Relaxed surfaces of BaRuIrAs2 (I-4m2)

Miller indices refer to the conventional cell with roughly a = 4.1 Å, c = 12.4 Å. A slab's termination, or an adsorbate's site, needn't be the most stable one. Unless it was free, the lattice is the bulk crystal's, which may come from another functional.

A (001) slab with CO added as an adsorbate (As8Ba4CIr4ORu4), relaxed in RPBE with the first 13 atoms held:
22
Lattice="5.9075 0 0 0 5.9075 0 0 0 28.6339" pbc="T T F"
Ba 0 0 7.103
As 2.954 0 8.521
As 0 2.954 8.521
Ru 1.478 1.478 9.871
Ir 4.434 1.474 9.863
Ir 1.474 4.434 9.863
Ru 4.429 4.429 9.871
As 0 0 11.176
As 2.954 2.954 11.163
Ba 2.954 0 13.067
Ba 0 2.954 13.067
As 0 0 14.971
As 2.954 2.954 14.958
Ir 1.476 1.481 16.27
Ru 4.434 1.477 16.267
Ru 1.477 4.431 16.266
Ir 4.43 4.427 16.267
As 2.955 0.001 17.586
As 0 2.956 17.614
Ba 2.946 2.99 19.145
C 2.765 5.502 20.848
O 2.727 0.641 21.365

A (001) slab with CO added as an adsorbate (As8Ba4CIr4ORu4), relaxed in RPBE with the first 13 atoms held:
22
Lattice="5.9075 0 0 0 5.9075 0 0 0 28.6339" pbc="T T F"
Ba 0 0 7.103
As 2.954 0 8.521
As 0 2.954 8.521
Ru 1.478 1.478 9.871
Ir 4.434 1.474 9.863
Ir 1.474 4.434 9.863
Ru 4.429 4.429 9.871
As 0 0 11.176
As 2.954 2.954 11.163
Ba 2.954 0 13.067
Ba 0 2.954 13.067
As 0 0 14.971
As 2.954 2.954 14.958
Ir 1.478 1.481 16.267
Ru 4.432 1.475 16.261
Ru 1.475 4.432 16.267
Ir 4.427 4.43 16.267
As 2.954 0.005 17.606
As 5.903 2.954 17.606
Ba 2.94 2.968 19.12
C 2.367 3.503 22.122
O 2.128 3.721 23.229
